Relaxed structures from a DFT study of CH2NH2 adsorbed on Si-terminated MnP-type RhSi(011) (axes b < a < c)

They can include metastable forms and reference structures, such as a clean host or a free molecule. Learned potentials proposed many of the starting structures, and made any amorphous part.

A slab (CH4NRh48Si48), relaxed in rev-vdW-DF2 with the first 48 atoms held:
102
Lattice="13.2151 0 0 -5.5688 11.9845 0 0 0 22.5" pbc="T T F"
Si 12.645 1.027 6
Si 5.431 1.414 6
Si 7.949 4.023 6
Si 0.735 4.41 6
Si 3.253 7.019 6
Si 9.255 7.406 6
Si -1.443 10.016 6
Si 4.559 10.403 6
Rh 10.353 0.718 6.726
Rh 1.421 2.201 6.726
Rh 5.657 3.714 6.726
Rh 9.94 5.197 6.726
Rh 0.961 6.71 6.726
Rh 5.244 8.194 6.726
Rh -3.735 9.707 6.726
Rh 0.548 11.19 6.726
Rh 3.475 0.243 6.992
Rh 7.711 1.756 6.992
Rh -1.221 3.239 6.992
Rh 3.015 4.752 6.992
Rh 7.298 6.235 6.992
Rh -1.681 7.748 6.992
Rh 2.602 9.231 6.992
Rh 6.838 10.744 6.992
Si 3.701 2.543 7.718
Si 9.702 2.93 7.718
Si -0.995 5.539 7.718
Si 5.006 5.926 7.718
Si 7.524 8.535 7.718
Si 0.31 8.922 7.718
Si 2.828 11.531 7.718
Si -4.386 11.918 7.718
Si 0.161 2.173 8.795
Si 6.162 2.559 8.795
Si 8.68 5.169 8.795
Si 1.466 5.556 8.795
Si 3.984 8.165 8.795
Si -3.23 8.552 8.795
Si -0.712 11.161 8.795
Si 5.289 11.548 8.795
Rh 6.848 0.35 9.521
Rh 11.084 1.863 9.521
Rh 2.152 3.346 9.521
Rh 6.388 4.859 9.521
Rh -2.544 6.343 9.521
Rh 1.692 7.856 9.521
Rh 5.975 9.339 9.521
Rh -3.004 10.852 9.521
Rh 8.439 2.916 9.726
Rh -0.474 4.389 9.732
Rh 3.745 5.929 9.721
Rh 8.047 7.388 9.732
Rh -0.951 8.913 9.733
Rh 3.349 10.383 9.732
Rh 7.571 11.907 9.735
Rh 4.248 1.433 9.804
Si 9.13 0.704 10.477
Si 1.935 1.074 10.502
Si 4.425 3.743 10.457
Si 10.444 4.079 10.477
Si -0.27 6.7 10.477
Si 5.76 7.075 10.481
Si 8.251 9.697 10.485
Si 1.057 10.062 10.481
Si 5.603 0.404 11.665
Si 11.707 0.788 11.664
Si 0.914 3.441 11.662
Si 6.988 3.806 11.651
Si 9.431 6.454 11.664
Si 2.305 6.769 11.656
Si 4.749 9.451 11.666
Si -2.388 9.785 11.67
Rh 7.7 1.561 12.236
Rh 3.021 4.551 12.224
Rh 3.302 0.148 12.317
Rh -1.39 3.162 12.259
Rh 7.131 6.157 12.269
Rh -1.682 7.566 12.263
Rh 2.446 9.141 12.257
Rh 6.834 10.563 12.271
Rh 0.709 1.163 12.51
Rh 5.035 2.549 12.499
Rh 9.222 4.157 12.501
Rh 0.317 5.618 12.49
Rh 4.525 7.153 12.48
Rh 8.831 8.624 12.497
Rh -0.155 10.132 12.511
Rh 4.14 11.624 12.505
Si 9.928 1.948 13.022
Si -1.992 5.336 13.037
Si 0.548 7.92 13.041
Si 1.851 11.302 13.041
Si 2.704 2.352 13.068
Si 5.21 4.966 13.092
Si 6.527 8.319 13.058
Si -4.158 10.923 13.059
C 5.727 2.837 14.513
H 6.815 2.755 14.598
N 5.354 4.248 14.885
H 5.236 2.108 15.168
H 4.409 4.284 15.289
H 6.012 4.704 15.53

A slab (CH4NRh48Si48), relaxed in rev-vdW-DF2 with the first 48 atoms held:
102
Lattice="13.2151 0 0 -5.5688 11.9845 0 0 0 22.5" pbc="T T F"
Si 12.645 1.027 6
Si 5.431 1.414 6
Si 7.949 4.023 6
Si 0.735 4.41 6
Si 3.253 7.019 6
Si 9.255 7.406 6
Si -1.443 10.016 6
Si 4.559 10.403 6
Rh 10.353 0.718 6.726
Rh 1.421 2.201 6.726
Rh 5.657 3.714 6.726
Rh 9.94 5.197 6.726
Rh 0.961 6.71 6.726
Rh 5.244 8.194 6.726
Rh -3.735 9.707 6.726
Rh 0.548 11.19 6.726
Rh 3.475 0.243 6.992
Rh 7.711 1.756 6.992
Rh -1.221 3.239 6.992
Rh 3.015 4.752 6.992
Rh 7.298 6.235 6.992
Rh -1.681 7.748 6.992
Rh 2.602 9.231 6.992
Rh 6.838 10.744 6.992
Si 3.701 2.543 7.718
Si 9.702 2.93 7.718
Si -0.995 5.539 7.718
Si 5.006 5.926 7.718
Si 7.524 8.535 7.718
Si 0.31 8.922 7.718
Si 2.828 11.531 7.718
Si -4.386 11.918 7.718
Si 0.161 2.173 8.795
Si 6.162 2.559 8.795
Si 8.68 5.169 8.795
Si 1.466 5.556 8.795
Si 3.984 8.165 8.795
Si -3.23 8.552 8.795
Si -0.712 11.161 8.795
Si 5.289 11.548 8.795
Rh 6.848 0.35 9.521
Rh 11.084 1.863 9.521
Rh 2.152 3.346 9.521
Rh 6.388 4.859 9.521
Rh -2.544 6.343 9.521
Rh 1.692 7.856 9.521
Rh 5.975 9.339 9.521
Rh -3.004 10.852 9.521
Rh 4.222 1.393 9.729
Rh 8.443 2.919 9.733
Rh 3.742 5.918 9.722
Rh 8.043 7.385 9.731
Rh -0.952 8.921 9.722
Rh 3.351 10.382 9.719
Rh 7.567 11.911 9.732
Rh -0.452 4.416 9.787
Si 9.123 0.705 10.485
Si 1.927 1.075 10.479
Si 4.436 3.702 10.465
Si 10.452 4.071 10.506
Si -0.261 6.731 10.492
Si 5.744 7.077 10.476
Si 8.247 9.696 10.474
Si 1.061 10.068 10.476
Si 5.617 0.452 11.668
Si 11.691 0.801 11.67
Si 0.892 3.407 11.661
Si 7.009 3.783 11.664
Si 9.433 6.445 11.662
Si 2.25 6.811 11.673
Si 4.727 9.451 11.659
Si -2.392 9.761 11.657
Rh 3.311 0.156 12.25
Rh 3.003 4.558 12.214
Rh -1.674 7.554 12.229
Rh 2.433 9.165 12.233
Rh 7.7 1.569 12.265
Rh -1.409 3.143 12.323
Rh 7.122 6.16 12.252
Rh 6.83 10.565 12.254
Rh 0.71 1.151 12.509
Rh 5.01 2.632 12.491
Rh 9.222 4.166 12.511
Rh 0.314 5.543 12.47
Rh 4.51 7.15 12.492
Rh 8.826 8.618 12.489
Rh -0.178 10.136 12.472
Rh 4.131 11.623 12.501
Si 2.717 2.326 13.032
Si 5.223 4.945 13.015
Si 6.513 8.332 13.032
Si -4.154 10.92 13.036
Si 9.918 1.938 13.061
Si -1.996 5.359 13.066
Si 1.823 11.303 13.06
Si 0.521 7.971 13.235
H 1.965 5.527 14.617
N 0.966 5.752 14.651
C 0.741 7.185 14.989
H 0.511 5.096 15.291
H -0.212 7.283 15.528
H 1.548 7.6 15.61

A slab (CH4NRh48Si48), relaxed in rev-vdW-DF2 with the first 48 atoms held:
102
Lattice="13.2151 0 0 -5.5688 11.9845 0 0 0 22.5" pbc="T T F"
Si 12.645 1.027 6
Si 5.431 1.414 6
Si 7.949 4.023 6
Si 0.735 4.41 6
Si 3.253 7.019 6
Si 9.255 7.406 6
Si -1.443 10.016 6
Si 4.559 10.403 6
Rh 10.353 0.718 6.726
Rh 1.421 2.201 6.726
Rh 5.657 3.714 6.726
Rh 9.94 5.197 6.726
Rh 0.961 6.71 6.726
Rh 5.244 8.194 6.726
Rh -3.735 9.707 6.726
Rh 0.548 11.19 6.726
Rh 3.475 0.243 6.992
Rh 7.711 1.756 6.992
Rh -1.221 3.239 6.992
Rh 3.015 4.752 6.992
Rh 7.298 6.235 6.992
Rh -1.681 7.748 6.992
Rh 2.602 9.231 6.992
Rh 6.838 10.744 6.992
Si 3.701 2.543 7.718
Si 9.702 2.93 7.718
Si -0.995 5.539 7.718
Si 5.006 5.926 7.718
Si 7.524 8.535 7.718
Si 0.31 8.922 7.718
Si 2.828 11.531 7.718
Si -4.386 11.918 7.718
Si 0.161 2.173 8.795
Si 6.162 2.559 8.795
Si 8.68 5.169 8.795
Si 1.466 5.556 8.795
Si 3.984 8.165 8.795
Si -3.23 8.552 8.795
Si -0.712 11.161 8.795
Si 5.289 11.548 8.795
Rh 6.848 0.35 9.521
Rh 11.084 1.863 9.521
Rh 2.152 3.346 9.521
Rh 6.388 4.859 9.521
Rh -2.544 6.343 9.521
Rh 1.692 7.856 9.521
Rh 5.975 9.339 9.521
Rh -3.004 10.852 9.521
Rh 4.225 1.395 9.73
Rh 8.439 2.921 9.728
Rh -0.471 4.392 9.733
Rh 3.74 5.917 9.717
Rh 8.04 7.385 9.719
Rh -0.951 8.912 9.729
Rh 3.351 10.382 9.734
Rh 7.569 11.907 9.732
Si 9.124 0.712 10.474
Si 1.927 1.088 10.486
Si 4.443 3.712 10.477
Si 10.444 4.079 10.476
Si -0.265 6.7 10.477
Si 5.725 7.08 10.514
Si 8.251 9.689 10.474
Si 1.058 10.07 10.483
Si 5.614 0.458 11.659
Si 11.713 0.785 11.663
Si 0.928 3.454 11.663
Si 6.97 3.811 11.704
Si 9.431 6.454 11.652
Si 2.334 6.783 11.653
Si 4.743 9.416 11.666
Si -2.381 9.785 11.661
Rh 3.022 4.553 12.206
Rh 7.138 6.159 12.224
Rh 3.31 0.173 12.259
Rh 7.709 1.583 12.253
Rh -1.379 3.164 12.251
Rh -1.676 7.568 12.254
Rh 2.439 9.159 12.27
Rh 6.833 10.548 12.254
Rh 0.717 1.173 12.509
Rh 5.015 2.625 12.473
Rh 9.23 4.16 12.495
Rh 0.333 5.636 12.497
Rh 8.85 8.634 12.496
Rh -0.159 10.158 12.503
Rh 4.146 11.62 12.483
Rh 4.527 7.139 12.578
Si 9.937 1.947 13.025
Si -1.983 5.337 13.029
Si 0.549 7.941 13.033
Si -4.155 10.939 13.034
Si 1.844 11.339 13.037
Si 2.722 2.362 13.073
Si 6.559 8.299 13.051
Si 5.259 4.909 13.274
H 3.067 6.257 14.777
N 4.042 6.568 14.821
C 4.958 5.425 15.11
H 4.115 7.336 15.494
H 5.884 5.809 15.558
H 4.51 4.675 15.779

A slab (CH4NRh48Si48), relaxed in rev-vdW-DF2 with the first 48 atoms held:
102
Lattice="13.2151 0 0 -5.5688 11.9845 0 0 0 22.5" pbc="T T F"
Si 12.645 1.027 6
Si 5.431 1.414 6
Si 7.949 4.023 6
Si 0.735 4.41 6
Si 3.253 7.019 6
Si 9.255 7.406 6
Si -1.443 10.016 6
Si 4.559 10.403 6
Rh 10.353 0.718 6.726
Rh 1.421 2.201 6.726
Rh 5.657 3.714 6.726
Rh 9.94 5.197 6.726
Rh 0.961 6.71 6.726
Rh 5.244 8.194 6.726
Rh -3.735 9.707 6.726
Rh 0.548 11.19 6.726
Rh 3.475 0.243 6.992
Rh 7.711 1.756 6.992
Rh -1.221 3.239 6.992
Rh 3.015 4.752 6.992
Rh 7.298 6.235 6.992
Rh -1.681 7.748 6.992
Rh 2.602 9.231 6.992
Rh 6.838 10.744 6.992
Si 3.701 2.543 7.718
Si 9.702 2.93 7.718
Si -0.995 5.539 7.718
Si 5.006 5.926 7.718
Si 7.524 8.535 7.718
Si 0.31 8.922 7.718
Si 2.828 11.531 7.718
Si -4.386 11.918 7.718
Si 0.161 2.173 8.795
Si 6.162 2.559 8.795
Si 8.68 5.169 8.795
Si 1.466 5.556 8.795
Si 3.984 8.165 8.795
Si -3.23 8.552 8.795
Si -0.712 11.161 8.795
Si 5.289 11.548 8.795
Rh 6.848 0.35 9.521
Rh 11.084 1.863 9.521
Rh 2.152 3.346 9.521
Rh 6.388 4.859 9.521
Rh -2.544 6.343 9.521
Rh 1.692 7.856 9.521
Rh 5.975 9.339 9.521
Rh -3.004 10.852 9.521
Rh 4.225 1.393 9.73
Rh 8.443 2.921 9.735
Rh -0.473 4.393 9.736
Rh 3.749 5.92 9.738
Rh 8.048 7.387 9.726
Rh -0.95 8.912 9.734
Rh 3.353 10.386 9.733
Rh 7.566 11.898 9.787
Si 9.125 0.712 10.472
Si 1.946 1.085 10.473
Si 4.43 3.704 10.488
Si 10.454 4.079 10.486
Si -0.27 6.702 10.484
Si 5.768 7.068 10.47
Si 8.246 9.691 10.48
Si 1.061 10.07 10.48
Si 4.768 9.419 11.64
Si 5.625 0.467 11.662
Si 11.712 0.818 11.653
Si 0.925 3.47 11.668
Si 7.013 3.785 11.667
Si 9.439 6.458 11.66
Si 2.307 6.785 11.662
Si -2.376 9.788 11.661
Rh 3.33 0.166 12.266
Rh 7.718 1.576 12.268
Rh -1.371 3.171 12.281
Rh 3.021 4.579 12.274
Rh 7.141 6.142 12.261
Rh -1.688 7.582 12.267
Rh 2.458 9.155 12.265
Rh 6.752 10.586 12.411
Rh 0.725 1.155 12.478
Rh 5.022 2.639 12.506
Rh 9.241 4.165 12.504
Rh 0.317 5.645 12.507
Rh 4.54 7.144 12.467
Rh 8.815 8.634 12.479
Rh -0.147 10.155 12.5
Rh 4.149 11.634 12.484
Si 9.939 1.961 13.039
Si 2.714 2.344 13.031
Si -1.984 5.349 13.045
Si 0.551 7.947 13.044
Si -4.122 10.926 13.04
Si 1.848 11.329 13.035
Si 5.253 4.942 13.064
Si 6.544 8.272 13.133
C 6.109 10.453 14.458
H 5.029 10.616 14.59
N 6.376 9.026 14.905
H 6.659 11.162 15.086
H 7.295 8.955 15.361
H 5.662 8.646 15.539

A slab (CH4NRh48Si48), relaxed in rev-vdW-DF2 with the first 48 atoms held:
102
Lattice="13.2151 0 0 -5.5688 11.9845 0 0 0 22.5" pbc="T T F"
Si 12.645 1.027 6
Si 5.431 1.414 6
Si 7.949 4.023 6
Si 0.735 4.41 6
Si 3.253 7.019 6
Si 9.255 7.406 6
Si -1.443 10.016 6
Si 4.559 10.403 6
Rh 10.353 0.718 6.726
Rh 1.421 2.201 6.726
Rh 5.657 3.714 6.726
Rh 9.94 5.197 6.726
Rh 0.961 6.71 6.726
Rh 5.244 8.194 6.726
Rh -3.735 9.707 6.726
Rh 0.548 11.19 6.726
Rh 3.475 0.243 6.992
Rh 7.711 1.756 6.992
Rh -1.221 3.239 6.992
Rh 3.015 4.752 6.992
Rh 7.298 6.235 6.992
Rh -1.681 7.748 6.992
Rh 2.602 9.231 6.992
Rh 6.838 10.744 6.992
Si 3.701 2.543 7.718
Si 9.702 2.93 7.718
Si -0.995 5.539 7.718
Si 5.006 5.926 7.718
Si 7.524 8.535 7.718
Si 0.31 8.922 7.718
Si 2.828 11.531 7.718
Si -4.386 11.918 7.718
Si 0.161 2.173 8.795
Si 6.162 2.559 8.795
Si 8.68 5.169 8.795
Si 1.466 5.556 8.795
Si 3.984 8.165 8.795
Si -3.23 8.552 8.795
Si -0.712 11.161 8.795
Si 5.289 11.548 8.795
Rh 6.848 0.35 9.521
Rh 11.084 1.863 9.521
Rh 2.152 3.346 9.521
Rh 6.388 4.859 9.521
Rh -2.544 6.343 9.521
Rh 1.692 7.856 9.521
Rh 5.975 9.339 9.521
Rh -3.004 10.852 9.521
Rh 4.224 1.394 9.732
Rh 8.441 2.921 9.726
Rh -0.471 4.387 9.723
Rh 3.744 5.917 9.732
Rh 8.053 7.387 9.73
Rh -0.953 8.913 9.709
Rh 3.349 10.383 9.732
Rh 7.568 11.909 9.731
Si 9.129 0.708 10.486
Si 1.93 1.081 10.481
Si 4.426 3.704 10.481
Si 10.459 4.09 10.482
Si -0.271 6.7 10.466
Si 5.758 7.075 10.477
Si 8.254 9.694 10.478
Si 1.052 10.068 10.484
Si 5.617 0.461 11.667
Si 11.703 0.802 11.67
Si 0.91 3.455 11.662
Si 6.998 3.78 11.658
Si 9.494 6.414 11.715
Si 2.299 6.783 11.675
Si 4.736 9.455 11.666
Si -2.375 9.785 11.653
Rh -1.396 3.173 12.238
Rh -1.673 7.586 12.196
Rh 3.316 0.168 12.263
Rh 7.713 1.57 12.256
Rh 3.013 4.574 12.257
Rh 7.146 6.156 12.254
Rh 2.434 9.146 12.26
Rh 6.842 10.566 12.252
Rh 9.211 4.145 12.445
Rh 0.717 1.165 12.499
Rh 5.014 2.64 12.502
Rh 0.293 5.615 12.462
Rh 4.54 7.157 12.491
Rh 8.848 8.618 12.491
Rh -0.152 10.157 12.506
Rh 4.15 11.632 12.507
Si 2.71 2.345 13.039
Si 5.245 4.95 13.04
Si 6.543 8.332 13.023
Si -4.148 10.928 13.038
Si 1.845 11.326 13.045
Si 9.945 1.967 13.068
Si 0.511 7.918 13.054
Si -1.993 5.333 13.306
H 9.057 6.578 15.023
H -2.875 7.612 15.123
C -2.336 5.616 15.198
N 9.97 6.72 15.468
H 10.467 4.686 15.621
H -1.37 5.808 15.691
